Relaxed crystal structures

HfTa2O7 (P63/m), relaxed in r2SCAN+rVV10:
{"group": "P6_3/m", "cell": {"a": 5.372, "c": 10.005}, "sites": [["Hf", "2c", "1/3", "2/3", 0.25], ["Ta", "4f", "1/3", "2/3", 0.5597], ["O", "2d", "2/3", "1/3", 0.25], ["O", "12i", 0.0584, 0.4002, 0.0979]]}

HfTa2O7 (C2/c), relaxed in r2SCAN+rVV10:
{"group": "C2/c", "cell": {"a": 17.651, "b": 4.875, "c": 5.604, "beta": 88.69}, "sites": [["Hf", "4d", 0.25, 0.25, 0.5], ["Ta", "8f", 0.0978, 0.2503, 0.1761], ["O", "4e", 0, 0.0985, 0.25], ["O", "8f", 0.0759, 0.4495, 0.9085], ["O", "8f", 0.1437, 0.0594, 0.4965], ["O", "8f", 0.2064, 0.4169, 0.1927]]}

HfTa2O7 (Pnna), relaxed in r2SCAN+rVV10:
{"group": "Pnna", "cell": {"a": 5.655, "b": 17.662, "c": 4.836}, "sites": [["Hf", "4d", 0.5321, 0.25, 0.25], ["Ta", "8e", 0.1944, 0.0977, 0.2528], ["O", "4c", 0.25, 0, 0.0908], ["O", "8e", 0.9416, 0.073, 0.4711], ["O", "8e", 0.4927, 0.1478, 0.0331], ["O", "8e", 0.235, 0.2015, 0.4533]]}

HfTa2O7 (Cm), relaxed in r2SCAN+rVV10:
{"group": "Cm", "cell": {"a": 20.756, "b": 3.855, "c": 12.067, "beta": 119.62}, "sites": [["Ta", "2a", 0, 0, 0], ["Ta", "2a", 0.1845, 0, 0.0035], ["Ta", "2a", 0.8173, 0, 0.0017], ["Ta", "2a", 0.1058, 0, 0.3648], ["Ta", "2a", 0.8936, 0, 0.6334], ["Hf", "2a", 0.2916, 0, 0.3687], ["Ta", "2a", 0.709, 0, 0.6322], ["Hf", "2a", 0.9221, 0, 0.3666], ["Hf", "2a", 0.0795, 0, 0.6375], ["O", "2a", 0.4998, 0, 0.0009], ["O", "2a", 0.7111, 0, 0.0018], ["O", "2a", 0.2895, 0, -0.0092], ["O", "2a", 0.624, 0, 0.4182], ["O", "2a", 0.3756, 0, 0.5914], ["O", "2a", 0.8283, 0, 0.4147], ["O", "2a", 0.1789, 0, 0.5958], ["O", "2a", 0.3987, 0, 0.3746], ["O", "2a", 0.6061, 0, 0.6279], ["O", "2a", 0.0985, 0, 0.0156], ["O", "2a", 0.8994, 0, -0.0199], ["O", "2a", 0.0446, 0, 0.193], ["O", "2a", 0.9513, 0, 0.8059], ["O", "2a", 0.2464, 0, 0.1868], ["O", "2a", 0.7545, 0, 0.8033], ["O", "2a", 0.8735, 0, 0.1793], ["O", "2a", 0.1278, 0, 0.8207], ["O", "2a", 0.2005, 0, 0.3809], ["O", "2a", 0.7922, 0, 0.6113], ["O", "2a", 0.0303, 0, 0.425], ["O", "2a", 0.9717, 0, 0.5837]]}

HfTa2O7 (P21/c), relaxed in r2SCAN+rVV10:
{"group": "P2_1/c", "cell": {"a": 17.495, "b": 4.956, "c": 5.425, "beta": 85.11}, "sites": [["Hf", "4e", 0.4329, 0.0279, 0.2496], ["Ta", "4e", 0.0779, -0.0042, 0.1542], ["Ta", "4e", 0.2751, -0.0068, 0.9393], ["O", "4e", 0.0323, 0.8232, 0.8366], ["O", "4e", 0.0995, 0.1941, 0.4258], ["O", "4e", 0.1769, 0.8483, 0.0576], ["O", "4e", 0.2528, 0.1944, 0.6719], ["O", "4e", 0.3273, 0.8144, 0.2551], ["O", "4e", 0.3807, 0.1622, 0.9319], ["O", "4e", 0.4833, 0.7547, 0.4749]]}

HfTa2O7 (P21/c), relaxed in r2SCAN+rVV10:
{"group": "P2_1/c", "cell": {"a": 34.974, "b": 4.956, "c": 5.429, "beta": 94}, "sites": [["Hf", "4e", 0.3936, 0.0304, 0.7607], ["Hf", "4e", 0.4602, 0.965, 0.3173], ["Ta", "4e", 0.0389, 0.0034, 0.1933], ["Ta", "4e", 0.1383, 0.0035, 0.1001], ["Ta", "4e", 0.2161, 0.996, 0.4867], ["Ta", "4e", 0.3146, 0.9925, 0.3704], ["O", "4e", 0.0162, 0.1764, 0.8526], ["O", "4e", 0.0496, 0.8075, 0.4769], ["O", "4e", 0.0886, 0.1449, 0.1468], ["O", "4e", 0.1276, 0.8074, 0.8166], ["O", "4e", 0.161, 0.1764, 0.4406], ["O", "4e", 0.1934, 0.8231, 0.1461], ["O", "4e", 0.2269, 0.1942, 0.769], ["O", "4e", 0.2655, 0.8482, 0.4395], ["O", "4e", 0.3036, 0.1949, 0.0923], ["O", "4e", 0.3407, 0.8145, 0.7122], ["O", "4e", 0.3675, 0.1596, 0.4154], ["O", "4e", 0.4194, 0.7624, 0.0169], ["O", "4e", 0.4353, 0.2558, 0.0781], ["O", "4e", 0.4915, 0.8005, 0.6335]]}

HfTa2O7 (Ima2), relaxed in r2SCAN+rVV10:
{"group": "Ima2", "cell": {"a": 17.753, "b": 4.816, "c": 5.671}, "sites": [["Hf", "4a", 0, 0, 0], ["Ta", "8c", 0.1515, 0.0026, 0.3349], ["O", "4b", 0.25, 0.6608, 0.8085], ["O", "8c", 0.0482, 0.2054, 0.2956], ["O", "8c", 0.1012, 0.7235, 0.5442], ["O", "8c", 0.176, 0.2371, 0.5787]]}

HfTa2O7 (Pnma), relaxed in r2SCAN+rVV10:
{"group": "Pnma", "cell": {"a": 5.606, "b": 17.798, "c": 4.871}, "sites": [["Hf", "4a", 0, 0, 0], ["Ta", "8d", 0.6693, 0.1512, 0.0001], ["O", "4c", 0.7127, 0.25, 0.8522], ["O", "8d", 0.6896, 0.043, 0.1668], ["O", "8d", 0.9877, 0.1057, 0.8082], ["O", "8d", 0.4007, 0.172, 0.2042]]}

HfTa2O7 (Pnma), relaxed in r2SCAN+rVV10:
{"group": "Pnma", "cell": {"a": 5.513, "b": 17.536, "c": 4.74}, "sites": [["Hf", "4c", 0.5606, 0.25, 0.0232], ["Ta", "8d", 0.8478, 0.0804, 0.0057], ["O", "4c", 0.7589, 0.25, 0.6814], ["O", "8d", 0.8633, 0.1739, 0.1902], ["O", "8d", 0.5589, 0.1084, 0.8113], ["O", "8d", 0.1462, 0.0301, 0.1858]]}

HfTa2O7 (C2/c), relaxed in r2SCAN+rVV10:
{"group": "C2/c", "cell": {"a": 17.951, "b": 4.754, "c": 5.569, "beta": 103.81}, "sites": [["Hf", "4e", 0, 0.2769, 0.25], ["Ta", "8f", 0.1693, 0.2572, 0.0886], ["O", "4a", 0, 0, 0], ["O", "8f", 0.078, 0.4648, 0.0134], ["O", "8f", 0.1409, 0.0472, 0.3432], ["O", "8f", 0.2212, 0.4431, 0.8363]]}

HfTa2O7 (Pna21), relaxed in r2SCAN+rVV10:
{"group": "Pna2_1", "cell": {"a": 5.489, "b": 4.761, "c": 17.125}, "sites": [["Ta", "4a", 0.5363, 0.0237, 0.245], ["Hf", "4a", 0.8543, -0.0065, 0.0799], ["Ta", "4a", 0.8411, -0.0024, 0.4179], ["O", "4a", 0.77, 0.7145, 0.2513], ["O", "4a", 0.8241, 0.2169, 0.1798], ["O", "4a", 0.8548, 0.2056, 0.32], ["O", "4a", 0.541, 0.8374, 0.1232], ["O", "4a", 0.5499, 0.8156, 0.3819], ["O", "4a", 0.1577, 0.1749, 0.0236], ["O", "4a", 0.1375, 0.1919, 0.4647]]}

HfTa2O7 (P212121), relaxed in r2SCAN+rVV10:
{"group": "P2_12_12_1", "cell": {"a": 4.793, "b": 5.208, "c": 16.053}, "sites": [["Hf", "4a", 0.2395, 0.0382, 0.2481], ["Ta", "4a", 0.2021, 0.6182, 0.0871], ["Ta", "4a", 0.247, 0.3721, 0.9029], ["O", "4a", 0.0501, 0.3343, 0.1668], ["O", "4a", 0.0519, 0.3388, 0.0177], ["O", "4a", 0.0578, 0.3248, 0.3295], ["O", "4a", 0.0612, 0.0357, 0.8831], ["O", "4a", 0.0973, 0.0558, 0.6192], ["O", "4a", 0.1035, 0.342, 0.4763], ["O", "4a", 0.1297, 0.3325, 0.7636]]}
